Relaxed surfaces of SbGe3Ti4Pt4 (P-43m)

Miller indices refer to the conventional cell with roughly a = 6.0 Å. A slab's termination, or an adsorbate's site, needn't be the most stable one. Unless it was free, the lattice is the bulk crystal's, which may come from another functional.

A (111) slab (9 Ge, 12 Pt, 3 Sb and 12 Ti atoms, net moment 1 μB), relaxed in r2SCAN with the first 12 atoms held:
36
Lattice="8.5142 0 0 4.2571 7.3735 0 0 0 23.3898" pbc="T T F"
Ti 2.129 1.229 10.826
Ti 6.386 1.229 10.826
Ti 4.257 4.916 10.826
Ti 8.514 4.916 10.826
Pt 8.514 2.517 11.674
Pt 6.437 6.115 11.674
Pt 10.592 6.115 11.674
Pt 4.257 2.458 11.757
Sb 0 0 12.564
Ge 4.257 0 12.564
Ge 2.129 3.687 12.564
Ge 6.386 3.687 12.564
Ti 0 0 7.521
Ti 6.435 3.715 7.501
Ti 10.593 3.715 7.501
Ti 8.514 7.316 7.501
Pt 2.074 1.198 8.208
Pt 6.44 1.198 8.208
Pt 8.514 4.916 8.235
Pt 4.257 4.978 8.208
Sb 4.257 2.458 9.056
Ge 8.514 2.467 9.075
Ge 6.393 6.14 9.075
Ge 10.635 6.14 9.075
Ti 4.257 2.458 14.359
Ti 8.514 2.529 14.372
Ti 6.447 6.109 14.372
Ti 10.581 6.109 14.372
Pt 4.257 0.027 15.091
Pt 2.152 3.673 15.091
Pt 6.362 3.673 15.091
Pt 0 0 15.153
Ge 2.122 1.225 15.691
Ge 6.393 1.225 15.691
Ge 4.257 4.924 15.691
Sb 8.514 4.916 16.345

A (100) slab (12 Ge, 16 Pt, 4 Sb and 16 Ti atoms, net moment 4.7 μB), relaxed in r2SCAN with the first 20 atoms held:
48
Lattice="6.0204 0 0 0 12.0409 0 0 0 26.7409" pbc="T T F"
Sb 0 0 11.829
Ti 3.01 0 11.829
Ti 0 3.01 11.829
Ge 3.01 3.01 11.829
Sb 0 6.02 11.829
Ti 3.01 6.02 11.829
Ti 0 9.031 11.829
Ge 3.01 9.031 11.829
Pt 4.479 1.541 13.37
Pt 1.541 4.479 13.37
Pt 4.479 7.562 13.37
Pt 1.541 10.5 13.37
Ti 0 0 14.839
Ge 3.01 0 14.839
Ge 0 3.01 14.839
Ti 3.01 3.01 14.839
Ti 0 6.02 14.839
Ge 3.01 6.02 14.839
Ge 0 9.031 14.839
Ti 3.01 9.031 14.839
Pt 4.54 1.481 7.814
Pt 4.54 7.501 7.814
Ge 0.091 3.101 8.773
Ti 0.177 5.843 8.796
Ge 2.919 5.93 8.773
Ge 0.091 9.121 8.773
Ti 0.177 11.863 8.796
Ge 2.919 11.95 8.773
Ti 2.909 3.111 8.868
Ti 2.909 9.132 8.868
Pt 1.547 1.544 10.362
Pt 4.477 4.474 10.362
Pt 1.547 7.564 10.362
Pt 4.477 10.494 10.362
Pt 1.496 1.497 16.254
Pt 4.524 4.525 16.254
Pt 1.496 7.517 16.254
Pt 4.524 10.545 16.254
Ti 3.094 0.095 17.761
Ge 3.178 2.843 17.841
Ti 5.925 2.927 17.762
Ti 3.094 6.115 17.761
Ge 3.178 8.863 17.841
Ti 5.925 8.947 17.762
Sb 5.917 0.104 18.084
Sb 5.917 6.124 18.084
Pt 1.633 4.388 18.878
Pt 1.633 10.408 18.878

A (221) slab (18 Ge, 24 Pt, 6 Sb and 24 Ti atoms, net moment 4.4 μB), relaxed in r2SCAN with the first 28 atoms held:
72
Lattice="8.5142 0 0 4.2571 12.7713 0 0 0 26.7409" pbc="T T F"
Sb 4.257 4.257 11.364
Ge 8.514 4.257 11.364
Ti 6.386 10.643 11.364
Ti 10.643 10.643 11.364
Pt 4.257 12.113 11.829
Pt 8.514 12.079 11.925
Ge 2.129 0.71 12.367
Ge 6.386 0.71 12.367
Ti 4.257 7.095 12.367
Ti 8.514 7.095 12.367
Pt 6.437 8.48 12.857
Pt 10.592 8.48 12.857
Ti 2.129 3.548 13.37
Ti 6.386 3.548 13.37
Sb 4.257 9.933 13.37
Ge 8.514 9.933 13.37
Pt 8.514 5.018 13.836
Pt 4.257 4.984 13.932
Ti 0 0 14.374
Ti 4.257 0 14.374
Ge 2.129 6.386 14.374
Ge 6.386 6.386 14.374
Pt 2.18 1.385 14.864
Pt 6.335 1.385 14.864
Ge 4.257 2.838 15.377
Sb 8.514 2.838 15.377
Ti 6.386 9.224 15.377
Ti 10.643 9.224 15.377
Ti 6.344 12.272 7.602
Ti 10.685 12.258 7.614
Pt 4.297 0.877 8.042
Pt 8.487 0.786 8.067
Ge 2.109 2.357 8.293
Ge 6.416 2.385 8.266
Ti 4.254 8.537 8.533
Ti 8.516 8.484 8.56
Pt 6.339 9.865 8.892
Pt 10.688 9.9 8.879
Ti 2.082 4.868 9.319
Ti 6.433 4.875 9.325
Ge 4.268 11.346 9.333
Sb 8.502 11.345 9.315
Pt 8.516 6.319 9.83
Pt 4.254 6.384 9.81
Ge 6.393 7.718 10.321
Ge 10.634 7.73 10.316
Ti 4.252 1.451 10.392
Ti 8.521 1.466 10.392
Pt 2.088 2.83 10.934
Pt 6.427 2.828 10.929
Pt 8.514 10.655 15.805
Pt 4.257 10.685 15.862
Ge 6.396 12.015 16.306
Ge 10.633 12.015 16.306
Ti 4.257 5.785 16.44
Ti 8.514 5.789 16.444
Pt 6.365 7.116 16.808
Pt 10.663 7.116 16.808
Ti 2.182 2.114 17.466
Ti 6.332 2.114 17.466
Ge 4.257 8.583 17.499
Sb 8.514 8.591 17.669
Pt 4.257 3.575 17.799
Pt 8.514 3.54 17.858
Ge 2.124 4.887 18.036
Ge 6.39 4.887 18.036
Ti 4.257 11.21 18.285
Ti 8.514 11.375 18.256
Pt 6.37 12.701 18.675
Pt 10.658 12.701 18.675
Ge 8.514 1.241 19.029
Sb 4.257 1.378 19.614

A (110) slab (9 Ge, 12 Pt, 3 Sb and 12 Ti atoms, net moment 4.5 μB), relaxed in r2SCAN with the first 12 atoms held:
36
Lattice="6.0204 0 0 0 8.5142 0 0 0 25.3938" pbc="T T F"
Pt 1.541 4.257 11.607
Pt 1.541 0 11.709
Ti 0 2.129 11.658
Ge 3.01 2.129 11.658
Ti 0 6.386 11.658
Ge 3.01 6.386 11.658
Ge 0 0 13.787
Ti 3.01 0 13.787
Pt 4.479 2.078 13.787
Sb 0 4.257 13.787
Ti 3.01 4.257 13.787
Pt 4.479 6.437 13.787
Ge 3.041 2.152 7.339
Ge 3.041 6.362 7.339
Ti 6.013 2.176 7.428
Ti 6.013 6.338 7.428
Pt 1.598 0 7.489
Pt 1.499 4.257 7.551
Sb 0.004 0 9.513
Ti 3.036 0 9.498
Ti 3.034 4.257 9.491
Ge 6.012 4.257 9.535
Pt 4.512 2.17 9.576
Pt 4.512 6.344 9.576
Pt 1.529 0 15.871
Ge 2.982 2.121 15.901
Pt 1.567 4.257 15.892
Ge 2.982 6.393 15.901
Ti 0.02 2.106 15.965
Ti 0.02 6.408 15.965
Ti 3.063 0 17.936
Pt 4.493 2.15 17.867
Pt 4.493 6.364 17.867
Ti 3.013 4.257 17.955
Ge 0.108 4.257 18.134
Sb 0.16 0 18.338

A (311) slab (18 Ge, 24 Pt, 6 Sb and 24 Ti atoms, net moment 3.6 μB), relaxed in r2SCAN with the first 28 atoms held:
72
Lattice="8.5142 0 0 4.2571 14.1192 0 0 0 25.5479" pbc="T T F"
Pt 6.437 8.328 10.937
Pt 10.592 8.328 10.937
Pt 4.257 1.345 10.98
Pt 8.514 1.253 11.024
Ti 4.257 3.851 11.423
Ti 8.514 3.851 11.423
Ti 6.386 10.91 11.423
Ti 10.643 10.91 11.423
Ge 2.129 1.925 12.331
Ge 6.386 1.925 12.331
Sb 4.257 8.985 12.331
Ge 8.514 8.985 12.331
Pt 2.18 4.477 12.752
Pt 6.335 4.477 12.752
Pt 8.514 11.521 12.839
Pt 4.257 11.614 12.796
Ti 0 0 13.239
Ti 4.257 0 13.239
Ti 2.129 7.06 13.239
Ti 6.386 7.06 13.239
Ge 4.257 5.134 14.146
Sb 8.514 5.134 14.146
Ge 6.386 12.194 14.146
Ge 10.643 12.194 14.146
Pt 2.078 0.626 14.567
Pt 6.437 0.626 14.567
Pt 8.514 7.763 14.611
Pt 4.257 7.671 14.654
Pt 8.514 8.985 7.571
Pt 4.257 9.108 7.584
Ti 8.514 11.497 7.94
Ti 4.257 11.548 8.005
Ti 2.205 4.167 8.157
Ti 6.31 4.167 8.157
Sb 8.514 2.397 8.514
Ge 4.257 2.492 8.702
Ge 6.396 9.634 8.668
Ge 10.632 9.634 8.668
Pt 8.514 5.14 9.224
Pt 4.257 5.172 9.233
Pt 6.342 12.261 9.173
Pt 10.687 12.261 9.173
Ti 2.133 0.753 9.534
Ti 6.382 0.753 9.534
Ti 4.257 7.639 9.578
Ti 8.514 7.622 9.63
Ge 2.128 5.787 10.512
Ge 6.386 5.787 10.512
Ge 4.257 12.886 10.515
Sb 8.514 12.874 10.524
Ti 2.138 3.147 15.081
Ti 6.376 3.147 15.081
Ti 8.514 10.241 15.092
Ti 4.257 10.272 15.131
Ge 8.514 1.275 16.05
Ge 6.392 8.444 16
Ge 10.636 8.444 16
Sb 4.257 1.132 16.197
Pt 4.257 3.864 16.342
Pt 6.412 10.987 16.303
Pt 10.616 10.987 16.303
Pt 8.514 3.816 16.409
Ti 4.257 6.358 16.838
Ti 6.115 13.491 16.845
Ti 10.914 13.491 16.845
Ti 8.514 6.399 16.886
Ge 8.514 12.03 17.377
Ge 2.123 4.508 17.626
Ge 6.391 4.508 17.626
Sb 4.257 11.656 17.893
Pt 2.137 6.938 17.972
Pt 6.377 6.938 17.972

A (210) slab (12 Ge, 16 Pt, 4 Sb and 16 Ti atoms, net moment 4.1 μB), relaxed in r2SCAN with the first 18 atoms held:
48
Lattice="6.0204 0 0 0 13.4621 0 0 0 25.4051" pbc="T T F"
Pt 1.541 11.459 11.292
Pt 4.479 4.76 11.356
Ti 0 0 12.013
Ge 3.01 0 12.013
Ge 0 6.731 12.013
Ti 3.01 6.731 12.013
Pt 1.541 2.003 12.735
Pt 4.479 8.702 12.67
Ti 0 4.039 13.36
Ge 3.01 4.039 13.36
Sb 0 10.77 13.36
Ti 3.01 10.77 13.36
Pt 1.541 6.074 13.984
Pt 4.479 12.837 14.049
Ge 0 1.346 14.706
Ti 3.01 1.346 14.706
Ti 0 8.077 14.706
Ge 3.01 8.077 14.706
Pt 1.673 13.043 7.553
Ge 3.253 1.531 7.836
Sb 0.141 8.042 7.76
Ti 0.017 1.32 8.085
Ti 3.199 7.84 8.203
Pt 1.55 3.414 8.737
Pt 4.462 10.017 8.812
Ge 3.068 5.391 9.249
Ge 6.012 12.042 9.197
Ti 5.944 5.521 9.258
Ti 3.054 12.133 9.364
Pt 4.54 0.629 10.052
Pt 1.525 7.388 10.075
Ti 3.024 2.702 10.622
Ti 0.01 9.409 10.623
Sb 6.02 2.743 10.673
Ge 2.97 9.415 10.693
Pt 4.556 3.368 15.306
Pt 1.577 10.094 15.347
Ti 2.977 5.318 16.052
Ti 0.025 12.106 16.063
Ge 3.004 12.176 16.153
Sb 0.097 5.446 16.264
Pt 1.459 0.672 16.569
Pt 4.449 7.479 16.589
Ti 0.258 2.819 17.221
Ge 2.877 2.796 17.187
Ti 3.002 9.452 17.272
Ge 0.196 9.282 17.512
Pt 4.651 11.242 17.852

A (310) slab (18 Ge, 24 Pt, 6 Sb and 24 Ti atoms, net moment 5.6 μB), relaxed in r2SCAN with the first 30 atoms held:
72
Lattice="6.0204 0 0 0 19.0383 0 0 0 26.123" pbc="T T F"
Pt 4.479 18.993 11.135
Ti 0 4.76 11.158
Ge 3.01 4.76 11.158
Pt 4.479 9.565 11.18
Ti 0 14.279 11.158
Ge 3.01 14.279 11.158
Sb 0 1.904 12.11
Ti 3.01 1.904 12.11
Ge 0 11.423 12.11
Ti 3.01 11.423 12.11
Pt 1.541 16.205 12.064
Pt 1.541 6.641 12.155
Pt 4.479 13.281 13.039
Pt 4.479 3.853 13.084
Ti 0 8.567 13.061
Ge 3.01 8.567 13.061
Ti 0 18.086 13.061
Ge 3.01 18.086 13.061
Ge 0 5.711 14.013
Ti 3.01 5.711 14.013
Pt 1.541 10.494 13.968
Sb 0 15.231 14.013
Ti 3.01 15.231 14.013
Pt 1.541 0.929 14.059
Pt 4.479 7.57 14.942
Ti 0 2.856 14.965
Ge 3.01 2.856 14.965
Ti 0 12.375 14.965
Ge 3.01 12.375 14.965
Pt 4.479 17.18 14.988
Ge 2.887 16.011 7.538
Pt 4.66 2.036 7.585
Ti 0.267 15.963 7.554
Sb 0.01 13.214 8.081
Ge 0.208 3.936 8.178
Ti 2.991 3.716 8.402
Ti 2.963 13.428 8.376
Pt 1.458 18.025 8.467
Pt 1.636 8.955 8.602
Ge 2.996 0.889 9.137
Ge 3.193 10.721 9.15
Ti 0.03 0.949 9.239
Ti 5.921 10.647 9.257
Pt 4.552 15.223 9.348
Pt 4.46 5.542 9.357
Sb 6.004 7.582 10.036
Pt 1.574 2.843 10.237
Ti 3.031 7.622 10.216
Ti 3.037 17.137 10.199
Ge 5.999 17.14 10.229
Pt 1.514 12.433 10.298
Pt 1.526 4.759 15.821
Ti 3.028 0.016 15.916
Ti 3.016 9.486 15.916
Sb 6.017 9.467 15.919
Pt 1.548 14.255 15.905
Ge 5.958 0.07 15.998
Pt 4.46 1.984 16.732
Pt 4.533 11.455 16.799
Ti 5.962 6.495 16.906
Ge 3.076 6.606 16.936
Ti 0.035 16.196 16.879
Ge 3.009 16.176 16.937
Ti 3.176 4.034 17.64
Pt 1.515 18.059 17.619
Pt 1.56 8.492 17.696
Ti 2.877 13.129 17.817
Ge 0.111 13.271 17.874
Sb 0.129 3.792 18.024
Pt 4.532 15.021 18.437
Ge 2.948 10.523 18.62
Ti 0.351 10.755 18.579

A (211) slab (15 Ge, 20 Pt, 5 Sb and 20 Ti atoms, net moment 4.1 μB), relaxed in r2SCAN with the first 18 atoms held:
60
Lattice="8.5142 0 0 0 10.4277 0 0 0 26.9892" pbc="T T F"
Pt 2.078 9.538 12.236
Pt 6.437 9.538 12.236
Ti 2.129 1.738 12.266
Ti 6.386 1.738 12.266
Ge 2.129 6.952 12.266
Ge 6.386 6.952 12.266
Ge 0 0 13.495
Sb 4.257 0 13.495
Pt 4.257 2.669 13.495
Ti 0 5.214 13.495
Ti 4.257 5.214 13.495
Pt 0 2.586 13.554
Ge 2.129 3.476 14.724
Ge 6.386 3.476 14.724
Pt 2.18 6.062 14.694
Pt 6.335 6.062 14.694
Ti 2.129 8.69 14.724
Ti 6.386 8.69 14.724
Ti 6.485 8.152 8.002
Sb 4.097 6.77 8.426
Ti 0.042 1.661 8.732
Ge 0.106 6.8 8.658
Ti 4.247 1.685 8.797
Pt 4.346 9.557 8.774
Pt 8.489 9.55 8.771
Ti 2.098 5.271 9.718
Ti 6.38 5.316 9.727
Ge 2.152 10.425 9.722
Ge 6.413 0.051 9.775
Pt 2.177 2.639 9.803
Pt 6.348 2.627 9.791
Ge 4.264 3.524 11.007
Sb 8.511 3.499 11.016
Ti 4.252 8.638 11.014
Ti 0.007 8.662 11.035
Pt 4.263 6.077 11.101
Pt 8.501 6.117 11.146
Ge 4.253 6.926 15.943
Pt 0.017 9.589 15.914
Ti 0.032 1.74 15.969
Ti 4.222 1.761 15.977
Sb 0.002 6.924 15.957
Pt 4.248 9.524 15.968
Ge 6.389 0.029 17.047
Pt 2.117 2.634 17.115
Pt 6.381 2.586 17.076
Ge 2.131 0.077 17.19
Ti 6.363 5.147 17.216
Ti 2.144 5.144 17.266
Pt 4.258 6.104 18.347
Pt 8.512 6.05 18.418
Ti 0.04 8.678 18.447
Ti 4.263 8.656 18.404
Ge 8.51 3.42 18.467
Sb 4.259 3.368 18.693
Ge 6.389 7.095 19.333
Pt 6.443 9.64 19.343
Ti 6.591 1.792 19.39
Pt 2.149 9.438 19.442
Ge 2.134 6.96 19.492
